Relaxed structures from a DFT study of these cases:
- tricarbonyl(trimethylenemethane)ruthenium adsorbed on a full inhibitor layer of ethanol (bound by EtOH + OH* → C2H5O* + H2O; 5.9 per nm²) on amorphous HfO2 with 6.7 OH per nm²
- the reaction [C2H5O]* + Ru(tmm)(CO)3 → [C2H5O]Ru(tmm)(CO)2* + CO (Ru(tmm)(CO)3 = tricarbonyl(trimethylenemethane)ruthenium) at a full inhibitor layer of ethanol (bound by EtOH + OH* → C2H5O* + H2O; 5.9 per nm²) on amorphous HfO2 with 6.7 OH per nm²
- the reaction O-H* + Ru(tmm)(CO)3 → O-Ru(CO)3(tmm·H)* (Ru(tmm)(CO)3 = tricarbonyl(trimethylenemethane)ruthenium) at a full inhibitor layer of ethanol (bound by EtOH + OH* → C2H5O* + H2O; 5.9 per nm²) on amorphous HfO2 with 6.7 OH per nm²
- the reaction Ru(tmm)(CO)3 → Ru(tmm)(CO)2* + CO (Ru(tmm)(CO)3 = tricarbonyl(trimethylenemethane)ruthenium) at a full inhibitor layer of ethanol (bound by EtOH + OH* → C2H5O* + H2O; 5.9 per nm²) on amorphous HfO2 with 6.7 OH per nm²
- tricarbonyl(trimethylenemethane)ruthenium adsorbed on a full inhibitor layer of ethanol (bound by EtOH + OH* → C2H5O* + H2O; 5.9 per nm²), less one molecule per cell, on amorphous HfO2 with 6.7 OH per nm²
- the reaction O-H* + Ru(tmm)(CO)3 → O-Ru(CO)3(tmm·H)* (Ru(tmm)(CO)3 = tricarbonyl(trimethylenemethane)ruthenium) at a full inhibitor layer of ethanol (bound by EtOH + OH* → C2H5O* + H2O; 5.9 per nm²), less one molecule per cell, on amorphous HfO2 with 6.7 OH per nm²
- the reaction Ru(tmm)(CO)3 → Ru(tmm)(CO)2* + CO (Ru(tmm)(CO)3 = tricarbonyl(trimethylenemethane)ruthenium) at a full inhibitor layer of ethanol (bound by EtOH + OH* → C2H5O* + H2O; 5.9 per nm²), less one molecule per cell, on amorphous HfO2 with 6.7 OH per nm²
- the reaction [C2H5O]* + Ru(tmm)(CO)3 → [C2H5O]Ru(tmm)(CO)2* + CO (Ru(tmm)(CO)3 = tricarbonyl(trimethylenemethane)ruthenium) at a full inhibitor layer of ethanol (bound by EtOH + OH* → C2H5O* + H2O; 5.9 per nm²), less one molecule per cell, on amorphous HfO2 with 6.7 OH per nm²

They can include metastable forms and reference structures, such as a clean host or a free molecule. Learned potentials proposed many of the starting structures, and made any amorphous part.

A slab (C12H38Hf28O63), relaxed in r2SCAN+rVV10 with the first 49 atoms held:
141
Lattice="11.0452 0 0 -0.3012 10.8186 0 0 0 30" pbc="T T F"
H 3.936 6.808 6
O 4.147 7.473 6.655
H 0.503 1.544 7.021
H 2.618 3.776 7.005
O 1.034 0.885 7.479
O 1.971 3.436 7.627
H 6.892 8.544 7.691
O 1.544 9.102 7.87
O 9.528 8.735 8.066
Hf 3.057 7.979 8.209
H 4.377 10.627 8.22
O 2.018 6.307 8.3
O 4.565 9.685 8.312
O 6.901 8.257 8.61
Hf -0.088 9.996 8.559
O 10.165 4.413 8.75
Hf 2.333 1.742 8.914
O 4.261 1.958 8.916
Hf 1.026 4.792 8.981
H 6.879 6.044 8.958
O 9.872 0.572 9.287
O 6.962 5.309 9.578
O 7.571 2.533 9.751
Hf 8.725 8.243 9.782
O 1.72 0.124 9.932
Hf 5.617 9.168 10.042
O 1.548 3.061 10.13
Hf 8.717 4.309 10.109
O 3.958 7.954 10.117
Hf 5.618 2.347 10.356
O 9.403 6.454 10.389
O 10.53 9.066 10.431
O 5.564 0.263 10.567
Hf 8.797 1.012 10.78
O 7.66 9.826 10.836
O 0.983 5.385 10.872
O 5.046 4.194 10.951
O 6.887 7.56 10.973
O 9.74 2.813 11.216
Hf 6.206 5.764 11.69
O 1.466 8.172 11.661
Hf 0.733 10.249 11.7
Hf -0.152 6.857 11.828
Hf 0.517 3.438 11.92
O 7.726 4.499 11.956
O 4.279 2.079 12.061
O 6.846 1.814 12.203
Hf 3.387 7.977 12.179
O 5.192 9.052 12.168
O 9.969 0.182 12.262
O 0.998 1.495 12.356
O 4.174 6.12 12.353
O 2.782 10.193 12.55
Hf 5.158 0.299 12.632
O 10.283 5.038 12.59
Hf 4.038 3.957 12.825
O 9.405 8.105 12.806
Hf 7.379 8.681 12.752
O 2.066 4.009 13.155
O 6.752 6.882 13.468
O 6.715 10.462 13.471
Hf 7.476 3.152 13.589
O 5.801 4.311 13.625
O 0.444 9.913 13.731
O 0.395 6.877 13.901
Hf 10.785 1.072 13.997
O -0.057 3.164 14.224
O 3.019 8.113 14.236
O 8.859 1.751 14.288
O 4.477 0.03 14.534
Hf 10.246 5.159 14.571
Hf 10.158 8.61 14.75
O 3.853 2.772 14.848
O 8.295 4.713 14.832
Hf 2.247 10.09 14.757
O 7.913 8.75 14.875
O 6.534 1.876 15.009
H 5.699 4.991 14.976
Hf 7.887 0.151 15.132
O 1.545 1.23 15.092
Hf 1.872 3.35 15.127
O 3.224 5.191 15.151
Hf 1.941 6.793 15.344
Hf 7.474 6.663 15.394
O 9.608 10.525 15.391
O 9.505 6.843 15.615
O 0.765 5.062 15.808
Hf 4.841 1.445 15.938
O 5.814 5.447 15.882
O 1 8.623 15.859
O 6.486 0.004 16.696
O 3.073 10.801 16.696
Hf 4.191 4.871 16.987
H 5.968 9.951 17.048
H 7.847 3.253 17.05
O 2.523 3.501 17.176
O 2.986 6.667 17.176
O 7.085 7.372 17.222
O 5.169 2.937 17.403
H 8.486 8.873 17.51
H 3 8.66 17.617
H 1.93 1.044 17.703
H 0.24 2.161 17.663
H 10.795 3.868 17.66
C 2.549 0.158 17.848
H 1.569 10.122 17.928
C 7.468 3.539 18.034
H 7.279 4.614 18.025
C 3.046 7.711 18.15
C 7.88 8.147 18.081
C 0.314 3.111 18.202
H 9.486 6.725 18.283
H 6.445 1.698 18.445
C 6.214 2.766 18.38
C 1.76 3.538 18.389
H 0.948 7.662 18.614
H 4.014 7.661 18.646
H 7.228 8.741 18.742
H 8.24 3.331 18.78
H 1.783 4.557 18.79
O 4.743 5.307 18.804
C 8.802 7.284 18.926
H 4.031 1.189 19.034
C 3.397 0.3 19.096
H 2.261 2.886 19.113
C 1.906 7.6 19.137
H 10.895 2.97 19.18
H 3.741 10.248 19.234
H 5.816 3.087 19.343
H 8.22 6.572 19.515
H 9.392 7.9 19.609
H 1.947 6.653 19.679
H 5.741 6.857 19.68
H 1.952 8.412 19.867
H 2.765 0.403 19.982
C 5.102 6.009 19.96
H 4.202 6.419 20.439
H 6.774 4.77 20.554
C 5.834 5.139 20.966
H 5.221 4.284 21.258
H 6.059 5.721 21.863

A slab (C19H44Hf28O66Ru), relaxed in r2SCAN+rVV10 with the first 49 atoms held:
158
Lattice="11.0452 0 0 -0.3012 10.8186 0 0 0 30" pbc="T T F"
H 3.936 6.808 6
O 4.147 7.473 6.655
H 0.503 1.544 7.021
H 2.618 3.776 7.005
O 1.034 0.885 7.479
O 1.971 3.436 7.627
H 6.892 8.544 7.691
O 1.544 9.102 7.87
O 9.528 8.735 8.066
Hf 3.057 7.979 8.209
H 4.377 10.627 8.22
O 2.018 6.307 8.3
O 4.565 9.685 8.312
O 6.901 8.257 8.61
Hf -0.088 9.996 8.559
O 10.165 4.413 8.75
Hf 2.333 1.742 8.914
O 4.261 1.958 8.916
Hf 1.026 4.792 8.981
H 6.879 6.044 8.958
O 9.872 0.572 9.287
O 6.962 5.309 9.578
O 7.571 2.533 9.751
Hf 8.725 8.243 9.782
O 1.72 0.124 9.932
Hf 5.617 9.168 10.042
O 1.548 3.061 10.13
Hf 8.717 4.309 10.109
O 3.958 7.954 10.117
Hf 5.618 2.347 10.356
O 9.403 6.454 10.389
O 10.53 9.066 10.431
O 5.564 0.263 10.567
Hf 8.797 1.012 10.78
O 7.66 9.826 10.836
O 0.983 5.385 10.872
O 5.046 4.194 10.951
O 6.887 7.56 10.973
O 9.74 2.813 11.216
Hf 6.206 5.764 11.69
O 1.466 8.172 11.661
Hf 0.733 10.249 11.7
Hf -0.152 6.857 11.828
Hf 0.517 3.438 11.92
O 7.726 4.499 11.956
O 4.279 2.079 12.061
O 6.846 1.814 12.203
Hf 3.387 7.977 12.179
O 5.192 9.052 12.168
O 9.968 0.193 12.255
O 1.005 1.496 12.351
O 4.187 6.127 12.36
Hf 5.187 0.309 12.65
O 10.256 5.038 12.558
O 2.783 10.19 12.562
Hf 4.042 3.952 12.823
O 9.391 8.128 12.807
Hf 7.363 8.641 12.782
O 2.068 4.048 13.147
O 6.807 6.824 13.506
O 6.737 10.442 13.481
Hf 7.429 3.168 13.588
O 5.778 4.336 13.663
O 0.438 9.912 13.72
O 0.404 6.854 13.87
Hf 10.758 1.074 13.974
O -0.076 3.159 14.159
O 2.99 8.091 14.234
O 8.83 1.786 14.339
Hf 10.228 5.149 14.529
O 4.184 10.808 14.547
Hf 10.148 8.63 14.729
Hf 2.249 10.069 14.743
O 3.808 2.76 14.819
O 6.429 1.849 14.875
O 8.264 4.736 14.871
O 7.854 8.698 14.961
Hf 7.86 0.182 15.148
O 1.51 1.217 15.076
Hf 1.838 3.322 15.087
O 3.195 5.183 15.229
H 5.581 5.154 15.155
Hf 1.898 6.785 15.34
O 9.564 10.521 15.322
Hf 7.519 6.62 15.48
O 9.532 6.849 15.51
O 0.725 5.034 15.772
O 0.963 8.614 15.841
Hf 4.799 1.445 15.924
O 5.74 5.564 16.057
O 5.03 8.441 16.569
O 3.052 10.792 16.689
O 6.563 0.306 16.785
H 7.741 2.52 17.085
O 2.397 3.427 17.144
Hf 4.029 4.847 17.077
H 10.557 3.381 17.232
O 2.769 6.617 17.26
C 5.912 8.367 17.314
H 0.274 1.789 17.352
O 5.084 2.954 17.396
H 9.395 5.041 17.381
H 6.312 10.51 17.532
H 7.476 4.177 17.629
O 7.933 6.442 17.623
H 1.918 1.069 17.653
C 2.469 0.147 17.798
H 9.978 6.632 17.828
H 1.438 10.15 17.796
C 0.132 2.743 17.862
C 7.453 3.134 17.937
H 2.9 8.556 17.884
C 9.188 5.903 18.026
C 8.696 9.408 18.139
C 1.446 3.426 18.217
O 9.511 10.227 18.17
C 2.673 7.579 18.312
H 0.548 7.916 18.261
C 6.074 2.79 18.433
H 1.242 4.463 18.504
Ru 7.261 8.274 18.626
H 8.181 2.982 18.736
H 6.033 1.755 18.788
H 10.618 2.532 18.775
O 4.112 5.033 19.028
H 3.447 7.341 19.039
C 1.313 7.597 18.971
C 3.215 0.203 19.112
H 3.931 1.031 19.119
H 1.918 2.923 19.07
H 5.793 3.442 19.26
H 3.454 10.092 19.303
H 1.049 6.614 19.364
C 9.243 5.45 19.476
H 9.9 4.584 19.569
H 8.252 5.163 19.83
H 1.319 8.307 19.803
H 5.43 10.082 19.788
H 2.514 0.358 19.937
C 6.47 9.83 19.951
H 9.637 6.229 20.123
H 4.892 7.696 20.093
H 7.133 10.676 20.106
H 2.451 5.035 20.234
C 5.941 7.498 20.248
C 3.545 5.093 20.307
H 6.196 6.495 20.571
C 6.779 8.596 20.61
C 8.166 8.307 20.717
H 3.836 3 20.771
H 3.773 6.058 20.776
H 8.861 9.122 20.883
H 8.451 7.347 21.121
C 4.047 3.979 21.208
H 5.125 4.059 21.363
O 3.285 9.141 22.108
H 3.559 4.036 22.184
C 3.566 8.203 22.665

A slab (C18H44Hf28O65Ru), relaxed in r2SCAN+rVV10 with the first 49 atoms held:
156
Lattice="11.0452 0 0 -0.3012 10.8186 0 0 0 30" pbc="T T F"
H 3.936 6.808 6
O 4.147 7.473 6.655
H 0.503 1.544 7.021
H 2.618 3.776 7.005
O 1.034 0.885 7.479
O 1.971 3.436 7.627
H 6.892 8.544 7.691
O 1.544 9.102 7.87
O 9.528 8.735 8.066
Hf 3.057 7.979 8.209
H 4.377 10.627 8.22
O 2.018 6.307 8.3
O 4.565 9.685 8.312
O 6.901 8.257 8.61
Hf -0.088 9.996 8.559
O 10.165 4.413 8.75
Hf 2.333 1.742 8.914
O 4.261 1.958 8.916
Hf 1.026 4.792 8.981
H 6.879 6.044 8.958
O 9.872 0.572 9.287
O 6.962 5.309 9.578
O 7.571 2.533 9.751
Hf 8.725 8.243 9.782
O 1.72 0.124 9.932
Hf 5.617 9.168 10.042
O 1.548 3.061 10.13
Hf 8.717 4.309 10.109
O 3.958 7.954 10.117
Hf 5.618 2.347 10.356
O 9.403 6.454 10.389
O 10.53 9.066 10.431
O 5.564 0.263 10.567
Hf 8.797 1.012 10.78
O 7.66 9.826 10.836
O 0.983 5.385 10.872
O 5.046 4.194 10.951
O 6.887 7.56 10.973
O 9.74 2.813 11.216
Hf 6.206 5.764 11.69
O 1.466 8.172 11.661
Hf 0.733 10.249 11.7
Hf -0.152 6.857 11.828
Hf 0.517 3.438 11.92
O 7.726 4.499 11.956
O 4.279 2.079 12.061
O 6.846 1.814 12.203
Hf 3.387 7.977 12.179
O 5.192 9.052 12.168
O 9.962 0.193 12.261
O 1.004 1.492 12.352
O 4.188 6.129 12.36
Hf 5.199 0.317 12.649
O 10.252 5.035 12.555
O 2.775 10.184 12.562
Hf 4.044 3.952 12.828
O 9.386 8.13 12.807
Hf 7.365 8.653 12.781
O 2.068 4.056 13.141
O 6.797 6.843 13.517
O 6.743 10.448 13.487
Hf 7.431 3.168 13.593
O 5.783 4.345 13.663
O 0.431 9.902 13.722
O 0.4 6.849 13.869
Hf 10.757 1.065 13.98
O -0.075 3.148 14.151
O 2.989 8.084 14.236
O 8.832 1.781 14.349
Hf 10.218 5.136 14.524
O 4.18 10.804 14.533
Hf 10.143 8.624 14.733
Hf 2.251 10.059 14.732
O 3.81 2.762 14.784
O 6.421 1.859 14.862
O 8.254 4.719 14.877
O 7.856 8.714 14.979
O 1.518 1.207 15.074
Hf 1.84 3.311 15.076
Hf 7.863 0.186 15.162
H 5.635 5.066 15.206
O 3.204 5.17 15.241
Hf 1.898 6.773 15.339
O 9.573 10.517 15.348
Hf 7.489 6.634 15.472
O 9.497 6.823 15.472
O 0.731 5.025 15.756
O 0.951 8.591 15.848
Hf 4.789 1.446 15.907
O 5.779 5.496 16.105
O 5.184 8.283 16.508
O 3.073 10.752 16.671
O 6.519 0.335 16.757
H 10.692 3.227 17.113
O 2.413 3.376 17.123
Hf 4.022 4.822 17.088
H 7.73 2.957 17.318
H 9.376 4.898 17.286
O 2.785 6.602 17.257
O 5.055 2.914 17.414
H 0.277 1.629 17.521
H 9.85 7.515 17.525
C 5.757 8.511 17.488
H 6.208 10.545 17.513
O 7.856 6.953 17.635
H 1.953 1.013 17.667
C 2.511 0.095 17.797
H 2.95 8.556 17.813
H 1.485 10.093 17.804
C 0.176 2.653 17.874
H 10.815 5.465 18.124
C 9.204 6.872 18.129
C 1.501 3.308 18.225
C 7.299 3.335 18.249
H 7.216 4.42 18.169
C 9.728 5.461 18.151
C 2.777 7.591 18.288
O 8.941 10.799 18.32
H 0.654 7.884 18.407
C 8.221 9.9 18.415
C 5.957 2.713 18.519
H 1.313 4.325 18.578
H 6.063 1.639 18.692
H 10.584 2.634 18.76
H 3.624 7.387 18.943
Ru 6.975 8.579 18.915
H 1.997 2.763 19.037
H 9.392 4.926 19.04
O 4.057 4.975 19.047
C 3.293 0.141 19.09
H 3.963 1.005 19.111
H 7.984 3.098 19.067
H 9.236 7.272 19.138
C 1.482 7.617 19.064
H 3.594 10.058 19.209
H 5.501 3.159 19.401
H 1.272 6.652 19.528
H 2.615 0.222 19.944
H 1.542 8.368 19.857
H 2.391 4.864 20.239
C 3.469 5.053 20.316
H 4.773 7.587 20.442
C 5.842 7.435 20.47
C 6.192 9.809 20.54
H 5.128 9.998 20.503
H 6.181 6.41 20.576
H 3.572 6.065 20.72
H 6.804 10.668 20.793
C 8.045 8.318 20.903
H 3.914 3.036 20.967
C 6.64 8.508 20.962
H 8.436 7.318 21.054
H 8.704 9.135 21.168
C 4.069 4.065 21.3
H 5.141 4.231 21.419
H 3.596 4.182 22.277
